Relaxed structures: P63/mmc NbSe2(0001) on I4/mmm PbF4(001)

5 cells of NbSe2(0001) on 3 of PbF4(001), with [1-100] along [110]; the film is strained by +4.8% and +0.8% in the plane and −1.7% along its normal. The learned potential PET-MAD placed the film on the substrate, for up to three pairs of terminations. DFT then relaxed up to 6 Å on each side of the interface, with the rest of the substrate held and the rest of the film rigid, and the same atoms of each slab alone.

The interface (60 F, 10 Nb, 15 Pb and 20 Se atoms), relaxed in r2SCAN+rVV10:
105
Lattice="4.2807 4.2807 0 -8.5613 4.2807 0 0 0 44.8" pbc="T T F"
F -4.291 4.284 6.814
F -0.01 4.284 6.814
F 4.27 4.284 6.814
F -0.007 2.141 8.729
F -6.426 4.276 8.728
F -2.145 4.276 8.728
F 2.136 4.276 8.728
F -4.288 6.422 8.729
F -0.007 6.422 8.729
Pb -4.285 4.282 8.77
Pb -0.004 4.282 8.77
Pb 4.277 4.282 8.77
F 0.001 0.005 10.74
F -4.28 4.285 10.74
F 0.001 4.285 10.74
F -2.139 2.143 10.791
F 2.142 2.143 10.791
F -2.139 6.423 10.791
F -4.281 2.14 12.764
Pb -2.14 2.14 12.764
F 0 2.14 12.764
Pb 2.14 2.14 12.764
F -6.421 4.281 12.764
F -2.14 4.281 12.764
F 2.14 4.281 12.764
F -4.281 6.421 12.764
Pb -2.14 6.421 12.764
F 0 0 14.629
F -4.281 4.281 14.629
F 0 4.281 14.629
F -2.14 2.14 14.746
F 2.14 2.14 14.746
F -2.14 6.421 14.746
Pb 0 0 16.61
F -4.281 2.14 16.61
F 0 2.14 16.61
F -6.421 4.281 16.61
Pb -4.281 4.281 16.61
F -2.14 4.281 16.61
Pb 0 4.281 16.61
F 2.14 4.281 16.61
F -4.281 6.421 16.61
F -2.14 2.14 18.474
F 2.14 2.14 18.474
F -2.14 6.421 18.474
F 0 0 18.591
F -4.281 4.281 18.591
F 0 4.281 18.591
F -4.281 2.14 20.455
Pb -2.14 2.14 20.455
F 0 2.14 20.455
Pb 2.14 2.14 20.455
F -6.421 4.281 20.455
F -2.14 4.281 20.455
F 2.14 4.281 20.455
F -4.281 6.421 20.455
Pb -2.14 6.421 20.455
F 0.019 0.036 22.266
F -4.28 4.281 22.263
F -0.024 4.276 22.264
F -2.148 2.145 22.448
F 2.14 2.145 22.447
F -2.137 6.417 22.448
Pb -0.002 0.022 24.245
Pb -4.282 4.306 24.241
Pb 0 4.305 24.241
F 2.14 4.299 24.347
F -4.31 2.168 24.404
F -6.425 4.316 24.429
F -2.137 4.268 24.435
F -4.257 6.442 24.355
F -0.003 2.161 24.457
F 4.215 4.223 26.242
F -4.286 4.354 26.238
F 0.077 4.351 26.236
Se -4.724 2.696 28.615
Se -1.348 3.578 28.606
Se 2.132 4.457 28.62
Se -7.296 5.296 28.588
Se -3.871 6.177 28.619
Nb -0.671 1.643 30.238
Nb -3.32 4.185 30.246
Nb 0.134 4.963 30.246
Nb -5.896 6.714 30.239
Nb -2.389 7.611 30.239
Se -4.72 2.711 31.879
Se -1.325 3.581 31.891
Se 2.14 4.453 31.86
Se -7.295 5.294 31.897
Se -3.869 6.174 31.865
Se -2.773 2.13 34.894
Se 0.651 2.986 34.894
Se -5.342 4.699 34.894
Se -1.917 5.555 34.894
Se -4.486 8.123 34.894
Nb -0.787 1.549 36.501
Nb -3.356 4.117 36.501
Nb 0.069 4.973 36.501
Nb -5.924 6.686 36.501
Nb -2.5 7.542 36.501
Se -2.776 2.129 38.133
Se 0.648 2.985 38.133
Se -5.345 4.698 38.133
Se -1.92 5.554 38.133
Se -4.489 8.122 38.133

The strained slab of P63/mmc NbSe2(0001) alone (10 Nb and 20 Se atoms), relaxed in r2SCAN+rVV10:
30
Lattice="4.2807 4.2807 0 -8.5613 4.2807 0 0 0 22.4" pbc="T T F"
Se -4.705 2.77 6.437
Se -1.281 3.628 6.437
Se 2.145 4.484 6.438
Se -7.274 5.339 6.436
Se -3.849 6.197 6.438
Nb -0.691 1.64 8.082
Nb -6.682 3.352 8.083
Nb -3.263 4.205 8.083
Nb 0.165 5.06 8.082
Nb -5.832 6.771 8.083
Se -4.7 2.767 9.706
Se -1.276 3.625 9.706
Se 2.151 4.481 9.704
Se -7.269 5.336 9.707
Se -3.843 6.194 9.704
Se -2.709 2.155 12.654
Se 0.716 3.011 12.654
Se -5.277 4.723 12.654
Se -1.853 5.579 12.654
Se -4.421 8.148 12.654
Nb -0.723 1.574 14.261
Nb -3.291 4.142 14.261
Nb 0.134 4.998 14.261
Nb -5.859 6.71 14.261
Nb -2.435 7.567 14.261
Se -2.711 2.154 15.893
Se 0.713 3.01 15.893
Se -5.28 4.722 15.893
Se -1.855 5.579 15.893
Se -4.424 8.147 15.893
